Relaxed structures from a DFT study of Sc on Cu's site at the top of the slip by 1/6[11-2] on (111) in Cu (Fm-3m)

They can include metastable forms and reference structures, such as a clean host or a free molecule. Learned potentials proposed many of the starting structures, and made any amorphous part.

A guest at one site (Cu131Sc), relaxed in r2SCAN with the slip held:
132
Lattice="7.5852 -4.3793 0 0 8.7586 0 -0.5942 -0.343 22.775" pbc="T T T"
Cu 6.321 -3.649 0.987
Cu 2.529 -1.457 0.984
Cu 5.057 -1.46 0.989
Cu 1.263 0.729 0.986
Cu 3.793 0.729 0.986
Cu 6.321 0.73 0.988
Cu 0.002 2.918 0.984
Cu 2.527 2.92 0.986
Cu 5.055 2.918 0.983
Cu 1.264 5.11 0.989
Cu 3.793 5.109 0.988
Cu 0 7.299 0.987
Cu 1.263 -0.73 3.045
Cu 3.794 -0.73 3.046
Cu 6.33 -0.734 3.041
Cu -0.001 1.459 3.045
Cu 2.528 1.46 3.039
Cu 5.057 1.458 3.044
Cu 6.312 3.644 3.038
Cu 1.265 3.651 3.046
Cu 3.791 3.651 3.044
Cu 2.529 5.849 3.041
Cu 5.057 -2.919 3.051
Cu 0.001 5.839 3.051
Cu 3.794 -2.18 5.116
Cu 6.328 -2.191 5.117
Cu -0.02 -0.012 5.084
Cu 2.527 0 5.096
Cu 5.076 -0.012 5.086
Cu 1.263 2.189 5.096
Cu 3.791 2.189 5.094
Cu 6.313 2.184 5.11
Cu 0.009 4.376 5.116
Cu 2.528 4.402 5.086
Cu 5.048 4.376 5.11
Cu 1.266 6.576 5.117
Cu 1.227 0.709 7.123
Cu 3.827 0.709 7.124
Cu 2.527 2.96 7.124
Cu 6.3 -3.664 7.165
Cu 5.076 -1.463 7.179
Cu 2.531 -1.43 7.197
Cu 6.34 0.713 7.167
Cu 0.027 2.907 7.197
Cu 5.033 2.906 7.181
Cu 1.272 5.128 7.179
Cu 3.787 5.134 7.167
Cu -0.023 7.288 7.165
Cu 1.201 -0.799 9.243
Cu -0.091 1.44 9.243
Cu 5.145 1.457 9.238
Cu 6.31 3.643 9.246
Cu 3.834 3.727 9.238
Cu 5.05 -2.91 9.252
Cu 3.835 -0.775 9.282
Cu 6.33 -0.733 9.256
Sc 2.529 1.46 9.311
Cu 1.247 3.708 9.282
Cu 0.005 5.828 9.252
Cu 2.53 5.849 9.256
Cu 4.476 -1.828 11.407
Cu 7.003 -1.797 11.387
Cu 0.685 0.395 11.378
Cu 5.719 0.383 11.387
Cu 4.439 2.563 11.37
Cu 6.988 2.581 11.376
Cu 0.655 4.79 11.407
Cu 3.191 4.761 11.387
Cu 5.729 4.762 11.376
Cu 1.945 6.964 11.387
Cu 3.23 0.333 11.513
Cu 1.904 2.631 11.513
Cu 5.733 3.31 13.445
Cu 6.991 -3.26 13.452
Cu 3.199 -1.107 13.506
Cu 5.722 -1.067 13.459
Cu 1.93 1.114 13.49
Cu 4.473 1.126 13.486
Cu 6.987 1.127 13.457
Cu 0.641 3.324 13.506
Cu 3.212 3.31 13.486
Cu 1.937 5.489 13.459
Cu 4.47 5.487 13.457
Cu 0.672 7.685 13.452
Cu 5.727 -2.53 15.521
Cu 1.932 -0.347 15.531
Cu 4.461 -0.342 15.531
Cu 6.979 -0.332 15.537
Cu 0.665 1.847 15.531
Cu 3.197 1.846 15.537
Cu 5.731 1.854 15.525
Cu 1.934 4.035 15.531
Cu 4.471 4.036 15.525
Cu 6.994 4.038 15.516
Cu 0.673 6.225 15.521
Cu 3.202 6.21 15.537
Cu 4.463 -1.803 17.587
Cu 6.99 -1.801 17.585
Cu 0.669 0.386 17.586
Cu 3.197 0.386 17.59
Cu 5.723 0.391 17.59
Cu 1.933 2.576 17.59
Cu 4.463 2.577 17.586
Cu 6.993 2.578 17.582
Cu 0.67 4.766 17.587
Cu 3.201 4.761 17.59
Cu 5.729 4.767 17.582
Cu 1.935 6.954 17.585
Cu 6.99 -3.262 19.643
Cu 3.198 -1.074 19.646
Cu 5.727 -1.072 19.646
Cu 1.934 1.116 19.644
Cu 4.462 1.118 19.648
Cu 6.992 1.118 19.643
Cu 0.669 3.306 19.646
Cu 3.199 3.305 19.648
Cu 5.727 3.306 19.644
Cu 1.935 5.496 19.646
Cu 4.464 5.496 19.643
Cu 0.67 7.684 19.643
Cu 5.727 -2.533 21.704
Cu 1.934 -0.342 21.701
Cu 4.462 -0.343 21.703
Cu 6.991 -0.342 21.704
Cu 0.67 1.846 21.701
Cu 3.196 1.845 21.704
Cu 5.728 1.846 21.704
Cu 1.934 4.036 21.703
Cu 4.463 4.037 21.704
Cu 6.992 4.037 21.701
Cu 0.67 6.226 21.704
Cu 3.199 6.225 21.704

A guest at one site (Cu131Sc), relaxed in r2SCAN with the slip held:
132
Lattice="7.5852 -4.3793 0 0 8.7586 0 -0.5942 -0.343 22.775" pbc="T T T"
Cu 6.32 -3.651 0.979
Cu 2.531 -1.461 0.98
Cu 5.067 -1.466 0.974
Cu 1.265 0.73 0.972
Cu 3.793 0.728 0.979
Cu 6.321 0.73 0.986
Cu 0 2.922 0.98
Cu 2.527 2.921 0.979
Cu 5.047 2.914 0.973
Cu 1.264 5.121 0.974
Cu 3.793 5.109 0.986
Cu -0.002 7.299 0.979
Cu 1.264 -0.73 3.027
Cu 3.815 -0.743 3.018
Cu 0 1.46 3.027
Cu 2.528 1.46 3.027
Cu 5.05 1.454 3.049
Cu 3.784 3.646 3.049
Cu 6.298 3.636 3.017
Cu 1.264 3.676 3.018
Cu 5.064 -2.924 3.051
Cu 6.329 -0.733 3.05
Cu 0 5.848 3.051
Cu 2.53 5.848 3.05
Cu -0.039 -0.023 5.05
Cu 2.569 -0.024 5.049
Cu 1.264 2.236 5.049
Cu 3.812 -2.196 5.11
Cu 6.343 -2.202 5.127
Cu 5.073 -0.013 5.109
Cu 3.77 2.177 5.124
Cu 6.301 2.182 5.108
Cu 0.004 4.399 5.11
Cu 2.525 4.4 5.109
Cu 5.04 4.366 5.108
Cu 1.265 6.594 5.127
Cu 6.248 -3.649 7.189
Cu 2.563 -1.524 7.196
Cu 5.055 -1.458 7.192
Sc 1.267 0.731 7.211
Cu 3.867 0.73 7.192
Cu 6.322 0.728 7.187
Cu 5.057 2.919 7.186
Cu -0.038 2.981 7.196
Cu 2.566 2.984 7.192
Cu 1.265 5.107 7.192
Cu 3.791 5.111 7.187
Cu -0.037 7.235 7.189
Cu 5.034 -2.907 9.266
Cu 3.766 -0.714 9.262
Cu 6.3 -0.728 9.281
Cu 2.594 1.497 9.347
Cu 5.086 1.474 9.267
Cu 1.264 3.618 9.262
Cu 3.819 3.667 9.267
Cu 6.342 3.662 9.251
Cu -0.001 5.813 9.266
Cu 2.519 5.82 9.281
Cu 1.254 -0.783 9.352
Cu -0.051 1.478 9.352
Cu 4.466 -1.798 11.389
Cu 6.977 -1.778 11.438
Cu 0.673 0.389 11.421
Cu 3.196 0.37 11.423
Cu 5.724 0.396 11.395
Cu 1.918 2.583 11.423
Cu 4.456 2.573 11.389
Cu 6.995 2.578 11.383
Cu 0.676 4.767 11.389
Cu 3.205 4.759 11.395
Cu 5.73 4.769 11.383
Cu 1.949 6.931 11.438
Cu 6.989 -3.262 13.464
Cu 3.201 -1.078 13.473
Cu 5.718 -1.064 13.472
Cu 1.934 1.117 13.474
Cu 4.463 1.12 13.461
Cu 6.992 1.118 13.455
Cu 0.667 3.311 13.473
Cu 3.202 3.305 13.461
Cu 5.728 3.307 13.45
Cu 1.938 5.483 13.472
Cu 4.464 5.497 13.455
Cu 0.669 7.683 13.464
Cu 5.726 -2.531 15.518
Cu 1.933 -0.344 15.524
Cu 4.46 -0.339 15.527
Cu 6.99 -0.342 15.524
Cu 0.668 1.846 15.524
Cu 3.2 1.848 15.522
Cu 5.728 1.848 15.516
Cu 1.936 4.032 15.527
Cu 4.464 4.036 15.516
Cu 6.99 4.036 15.519
Cu 0.671 6.224 15.518
Cu 3.199 6.224 15.524
Cu 4.463 -1.802 17.58
Cu 6.99 -1.803 17.581
Cu 0.669 0.387 17.577
Cu 3.197 0.388 17.582
Cu 5.727 0.388 17.579
Cu 1.935 2.575 17.582
Cu 4.463 2.577 17.579
Cu 6.991 2.575 17.577
Cu 0.671 4.766 17.58
Cu 3.2 4.766 17.579
Cu 5.726 4.767 17.577
Cu 1.934 6.955 17.581
Cu 6.992 -3.264 19.635
Cu 3.198 -1.073 19.637
Cu 5.727 -1.072 19.639
Cu 1.932 1.115 19.638
Cu 4.463 1.117 19.639
Cu 6.991 1.117 19.638
Cu 0.67 3.306 19.637
Cu 3.199 3.307 19.639
Cu 5.727 3.307 19.635
Cu 1.935 5.495 19.639
Cu 4.463 5.496 19.638
Cu 0.669 7.687 19.635
Cu 5.73 -2.534 21.692
Cu 1.935 -0.344 21.695
Cu 4.463 -0.343 21.698
Cu 6.991 -0.342 21.698
Cu 0.669 1.847 21.695
Cu 3.196 1.845 21.693
Cu 5.727 1.847 21.697
Cu 1.934 4.037 21.698
Cu 4.463 4.036 21.697
Cu 6.99 4.036 21.695
Cu 0.67 6.229 21.692
Cu 3.199 6.226 21.698

A guest at one site (Cu131Sc), relaxed in r2SCAN with the slip held:
132
Lattice="7.5852 -4.3793 0 0 8.7586 0 -0.5942 -0.343 22.775" pbc="T T T"
Cu 6.32 -3.649 0.96
Cu 2.552 -1.474 0.951
Cu 5.065 -1.463 0.985
Cu 1.265 0.73 0.961
Cu 3.786 0.725 0.985
Cu 6.32 0.738 0.985
Cu 0 2.947 0.951
Cu 2.52 2.916 0.985
Cu 5.033 2.906 0.951
Cu 1.265 5.118 0.985
Cu 3.799 5.104 0.985
Cu 0 7.298 0.96
Cu 1.306 -0.755 2.979
Cu 3.809 -0.743 3.045
Cu 6.324 -0.708 3.045
Cu -0.001 1.509 2.979
Cu 5.037 1.452 3.045
Cu 3.776 3.636 3.045
Cu 6.279 3.625 2.98
Cu 1.261 3.67 3.045
Cu 2.549 5.831 3.045
Cu 5.079 -2.932 3.061
Cu 2.506 1.447 3.061
Cu 0 5.865 3.061
Cu 3.792 -2.19 5.127
Cu 6.284 -2.126 5.128
Sc 0 0 5.129
Cu 2.602 0 5.128
Cu 5.057 0 5.127
Cu 6.285 2.126 5.127
Cu 3.793 2.19 5.127
Cu 1.301 2.253 5.128
Cu 0 4.379 5.127
Cu 2.528 4.379 5.127
Cu 4.983 4.38 5.127
Cu 1.301 6.505 5.128
Cu 5.036 -1.453 7.21
Cu 2.506 -1.447 7.194
Cu 3.81 0.744 7.208
Cu 6.324 0.708 7.208
Cu 0 2.893 7.194
Cu 2.549 2.928 7.208
Cu 5.08 2.933 7.193
Cu 1.26 5.088 7.21
Cu 3.776 5.123 7.208
Cu 6.278 -3.624 7.276
Cu 1.307 0.755 7.276
Cu 0.001 7.249 7.276
Cu 5.031 -2.909 9.307
Cu 1.266 -0.729 9.295
Cu 3.786 -0.726 9.272
Cu 6.318 -0.74 9.269
Cu 0.002 1.461 9.295
Cu 2.558 1.477 9.304
Cu 5.066 1.462 9.267
Cu 1.265 3.642 9.272
Cu 6.321 3.65 9.295
Cu 3.8 3.656 9.267
Cu -0.004 5.811 9.307
Cu 2.517 5.841 9.269
Cu 4.458 -1.792 11.407
Cu 6.986 -1.8 11.397
Cu 0.671 0.387 11.405
Cu 3.199 0.382 11.4
Cu 5.729 0.389 11.39
Cu 1.93 2.579 11.4
Cu 4.461 2.575 11.389
Cu 6.993 2.576 11.401
Cu 0.677 4.757 11.407
Cu 3.201 4.767 11.39
Cu 5.728 4.768 11.401
Cu 1.934 6.95 11.397
Cu 6.991 -3.262 13.459
Cu 3.196 -1.072 13.461
Cu 5.727 -1.072 13.459
Cu 1.936 1.118 13.458
Cu 4.463 1.117 13.453
Cu 6.991 1.116 13.455
Cu 0.67 3.303 13.461
Cu 3.199 3.307 13.453
Cu 5.726 3.306 13.456
Cu 1.935 5.495 13.459
Cu 4.462 5.496 13.455
Cu 0.671 7.685 13.459
Cu 5.726 -2.533 15.515
Cu 1.934 -0.342 15.517
Cu 4.463 -0.342 15.514
Cu 6.991 -0.343 15.515
Cu 0.671 1.845 15.517
Cu 3.199 1.847 15.515
Cu 5.727 1.846 15.512
Cu 1.935 4.036 15.514
Cu 4.462 4.037 15.512
Cu 6.991 4.036 15.512
Cu 0.669 6.225 15.515
Cu 3.199 6.226 15.515
Cu 4.463 -1.802 17.573
Cu 6.991 -1.803 17.571
Cu 0.668 0.386 17.573
Cu 3.199 0.387 17.573
Cu 5.727 0.387 17.573
Cu 1.934 2.577 17.573
Cu 4.463 2.577 17.57
Cu 6.99 2.578 17.57
Cu 0.671 4.766 17.573
Cu 3.198 4.766 17.573
Cu 5.728 4.765 17.57
Cu 1.934 6.956 17.571
Cu 6.99 -3.262 19.63
Cu 3.198 -1.073 19.632
Cu 5.727 -1.072 19.632
Cu 1.932 1.115 19.627
Cu 4.463 1.117 19.631
Cu 6.991 1.12 19.626
Cu 0.67 3.306 19.632
Cu 3.198 3.306 19.631
Cu 5.726 3.306 19.63
Cu 1.935 5.496 19.632
Cu 4.465 5.494 19.626
Cu 0.67 7.685 19.63
Cu 5.727 -2.53 21.689
Cu 1.935 -0.345 21.689
Cu 4.462 -0.343 21.694
Cu 6.991 -0.331 21.683
Cu 0.669 1.849 21.689
Cu 3.189 1.841 21.683
Cu 5.724 1.846 21.689
Cu 1.934 4.036 21.694
Cu 4.461 4.034 21.689
Cu 6.991 4.036 21.682
Cu 0.673 6.225 21.689
Cu 3.209 6.22 21.683

A guest at one site (Cu131Sc), relaxed in r2SCAN with the slip held:
132
Lattice="7.5852 -4.3793 0 0 8.7586 0 -0.5942 -0.343 22.775" pbc="T T T"
Cu 5.057 -1.46 0.997
Cu 7.548 -1.396 0.997
Sc 1.264 0.73 0.997
Cu 3.866 0.73 0.997
Cu 6.321 0.73 0.997
Cu 5.057 2.92 0.997
Cu 7.548 2.856 0.997
Cu 2.565 2.983 0.997
Cu 1.264 5.109 0.997
Cu 3.793 5.109 0.997
Cu 6.247 5.109 0.997
Cu 2.565 7.235 0.997
Cu 5.04 -2.906 3.079
Cu 1.265 -0.779 3.145
Cu 3.771 -0.717 3.064
Cu 6.301 -0.722 3.079
Cu -0.042 1.485 3.145
Cu 2.57 1.484 3.145
Cu 5.073 1.473 3.08
Cu 1.264 3.624 3.064
Cu 3.813 3.657 3.08
Cu 6.343 3.662 3.064
Cu 0.003 5.818 3.079
Cu 2.525 5.818 3.079
Cu 3.785 -2.187 5.14
Cu 5.05 0.005 5.14
Cu 6.329 2.193 5.14
Cu -0.001 4.371 5.14
Cu 2.53 4.371 5.14
Cu 5.064 4.385 5.14
Cu 6.297 -2.176 5.173
Cu -0.001 0 5.163
Cu 2.529 0 5.164
Cu 1.264 2.191 5.164
Cu 3.816 2.203 5.173
Cu 1.264 6.541 5.173
Cu 6.32 -3.647 7.21
Cu 2.528 -1.462 7.209
Cu 5.047 -1.454 7.215
Cu 1.264 0.73 7.216
Cu 3.794 0.732 7.21
Cu 6.321 0.73 7.204
Cu -0.002 2.92 7.209
Cu 2.531 2.92 7.21
Cu 5.067 2.925 7.216
Cu 1.264 5.097 7.215
Cu 3.793 5.109 7.204
Cu 0.001 7.297 7.21
Cu 5.057 -2.919 9.268
Cu 1.265 -0.731 9.269
Cu 3.789 -0.728 9.273
Cu 6.32 -0.73 9.267
Cu -0.001 1.461 9.269
Cu 2.529 1.46 9.27
Cu 5.057 1.46 9.268
Cu 1.264 3.646 9.273
Cu 3.793 3.649 9.268
Cu 6.325 3.652 9.273
Cu 0 5.839 9.268
Cu 2.528 5.839 9.267
Cu 4.463 -1.802 11.384
Cu 6.99 -1.803 11.384
Cu 0.67 0.387 11.38
Cu 3.199 0.388 11.386
Cu 5.727 0.386 11.382
Cu 1.936 2.576 11.386
Cu 4.463 2.577 11.384
Cu 6.991 2.575 11.384
Cu 0.67 4.766 11.384
Cu 3.198 4.766 11.382
Cu 5.725 4.767 11.384
Cu 1.933 6.955 11.384
Cu 6.992 -3.264 13.441
Cu 3.198 -1.073 13.441
Cu 5.727 -1.072 13.443
Cu 1.932 1.116 13.443
Cu 4.464 1.116 13.443
Cu 6.991 1.116 13.443
Cu 0.67 3.306 13.441
Cu 3.199 3.307 13.443
Cu 5.728 3.307 13.441
Cu 1.935 5.496 13.443
Cu 4.462 5.496 13.443
Cu 0.67 7.687 13.441
Cu 5.73 -2.534 15.496
Cu 1.935 -0.344 15.499
Cu 4.462 -0.343 15.501
Cu 6.991 -0.343 15.502
Cu 0.669 1.847 15.499
Cu 3.196 1.845 15.497
Cu 5.727 1.847 15.501
Cu 1.934 4.036 15.501
Cu 4.463 4.036 15.501
Cu 6.99 4.036 15.5
Cu 0.67 6.229 15.496
Cu 3.199 6.226 15.502
Cu 4.473 -1.809 17.553
Cu 6.991 -1.8 17.558
Cu 0.671 0.387 17.552
Cu 3.2 0.385 17.558
Cu 5.727 0.387 17.564
Cu 1.933 2.578 17.558
Cu 4.453 2.571 17.552
Cu 6.989 2.576 17.558
Cu 0.67 4.778 17.553
Cu 3.198 4.766 17.564
Cu 5.725 4.764 17.558
Cu 1.937 6.955 17.558
Cu 6.99 -3.262 19.605
Cu 3.222 -1.087 19.596
Cu 5.735 -1.076 19.629
Cu 1.935 1.117 19.606
Cu 4.456 1.111 19.629
Cu 6.99 1.125 19.629
Cu 0.67 3.334 19.596
Cu 3.19 3.303 19.629
Cu 5.703 3.293 19.596
Cu 1.936 5.504 19.629
Cu 4.469 5.491 19.629
Cu 0.67 7.685 19.605
Cu 1.976 -0.368 21.624
Cu 0.67 1.896 21.624
Cu 6.949 4.012 21.624
Cu 5.749 -2.545 21.705
Cu 4.479 -0.356 21.69
Cu 6.994 -0.322 21.689
Cu 3.176 1.834 21.705
Cu 5.707 1.839 21.69
Cu 4.446 4.023 21.69
Cu 1.931 4.057 21.69
Cu 3.219 6.218 21.689
Cu 0.67 6.251 21.705

A guest at one site (Cu131Sc), relaxed in r2SCAN with the slip held:
132
Lattice="7.5852 -4.3793 0 0 8.7586 0 -0.5942 -0.343 22.775" pbc="T T T"
Cu 6.341 -3.642 1.014
Cu 2.532 -1.481 1.014
Cu 5.053 -1.481 1.014
Cu 1.286 0.743 0.999
Cu 6.299 0.743 0.999
Cu -0.016 2.933 1.014
Cu 1.244 5.117 1.014
Cu 3.793 5.084 0.999
Cu 0.016 7.312 1.014
Cu 3.793 0.681 1.08
Cu 2.486 2.944 1.08
Cu 5.099 2.944 1.079
Cu 5.058 -2.928 3.075
Cu 3.793 -0.757 3.108
Cu 1.272 -0.727 3.075
Cu 6.313 -0.727 3.075
Cu 0.007 1.465 3.075
Cu 2.528 1.459 3.098
Cu 5.058 1.459 3.099
Cu 1.24 3.663 3.108
Cu 3.793 3.65 3.099
Cu 6.345 3.663 3.108
Cu -0.007 5.844 3.075
Cu 2.527 5.831 3.075
Cu 6.321 -2.19 5.14
Cu 2.53 -0.002 5.145
Cu 5.056 -0.003 5.145
Cu 1.263 2.192 5.145
Cu 6.322 2.191 5.145
Cu 2.526 4.38 5.145
Cu 5.059 4.38 5.145
Cu 1.264 6.569 5.14
Cu 3.793 -2.201 5.151
Cu 0.01 0.006 5.151
Cu 3.792 2.189 5.152
Cu -0.01 4.385 5.151
Cu 6.321 -3.649 7.202
Cu 2.529 -1.46 7.201
Cu 5.056 -1.46 7.201
Cu 1.267 0.731 7.206
Cu 3.793 0.729 7.203
Cu 6.318 0.732 7.206
Cu 0 2.92 7.201
Cu 2.528 2.92 7.203
Cu 5.058 2.92 7.203
Cu 1.264 5.109 7.201
Cu 3.793 5.106 7.206
Cu 0 7.299 7.202
Cu 5.057 -2.919 9.262
Cu 1.264 -0.731 9.261
Cu 3.793 -0.73 9.264
Cu 6.321 -0.731 9.261
Cu -0.001 1.461 9.261
Cu 2.53 1.461 9.262
Cu 5.056 1.461 9.263
Cu 1.264 3.65 9.264
Cu 3.793 3.648 9.263
Cu 6.321 3.649 9.264
Cu 0 5.839 9.262
Cu 2.528 5.84 9.261
Cu 4.463 -1.803 11.378
Cu 6.991 -1.803 11.377
Cu 0.67 0.387 11.374
Cu 3.198 0.388 11.375
Cu 5.727 0.386 11.375
Cu 1.935 2.576 11.375
Cu 4.461 2.575 11.376
Cu 6.992 2.576 11.377
Cu 0.67 4.767 11.378
Cu 3.198 4.766 11.375
Cu 5.727 4.767 11.377
Cu 1.934 6.956 11.377
Cu 6.991 -3.262 13.436
Cu 3.198 -1.07 13.432
Cu 5.727 -1.073 13.437
Cu 1.933 1.116 13.435
Cu 4.463 1.116 13.435
Cu 6.991 1.116 13.437
Cu 0.673 3.305 13.432
Cu 3.198 3.307 13.435
Cu 5.724 3.305 13.432
Cu 1.935 5.496 13.437
Cu 4.462 5.496 13.437
Cu 0.67 7.686 13.436
Cu 5.727 -2.533 15.498
Cu 1.932 -0.343 15.493
Cu 4.465 -0.344 15.493
Cu 7.001 -0.349 15.488
Cu 0.669 1.845 15.493
Cu 3.199 1.847 15.486
Cu 5.728 1.845 15.493
Cu 1.935 4.039 15.493
Cu 4.461 4.038 15.493
Cu 6.981 4.031 15.487
Cu 0.67 6.226 15.498
Cu 3.198 6.238 15.488
Cu 0.646 0.373 17.53
Cu 3.198 0.386 17.54
Cu 5.751 0.373 17.53
Cu 1.933 2.577 17.54
Cu 4.463 2.577 17.54
Cu 3.198 4.794 17.53
Cu 4.464 -1.794 17.564
Cu 6.998 -1.808 17.564
Cu 6.984 2.571 17.563
Cu 0.678 4.763 17.564
Cu 5.719 4.763 17.563
Cu 1.933 6.964 17.564
Cu 6.975 -3.276 19.624
Cu 5.747 -1.081 19.624
Cu 3.198 -1.048 19.639
Cu 1.892 1.093 19.559
Cu 4.505 1.092 19.559
Cu 7.007 1.104 19.624
Cu 0.692 3.294 19.639
Cu 5.705 3.294 19.639
Cu 3.198 3.355 19.559
Cu 1.938 5.517 19.624
Cu 4.459 5.517 19.624
Cu 0.65 7.678 19.624
Cu 5.727 -2.533 21.707
Cu 1.898 -0.407 21.706
Cu 4.5 -0.407 21.707
Cu 6.991 -0.343 21.707
Cu 0.596 1.847 21.706
Sc 3.198 1.847 21.707
Cu 5.8 1.846 21.707
Cu 6.991 4.036 21.707
Cu 1.897 4.1 21.707
Cu 4.499 4.1 21.707
Cu 0.67 6.226 21.707
Cu 3.198 6.226 21.707
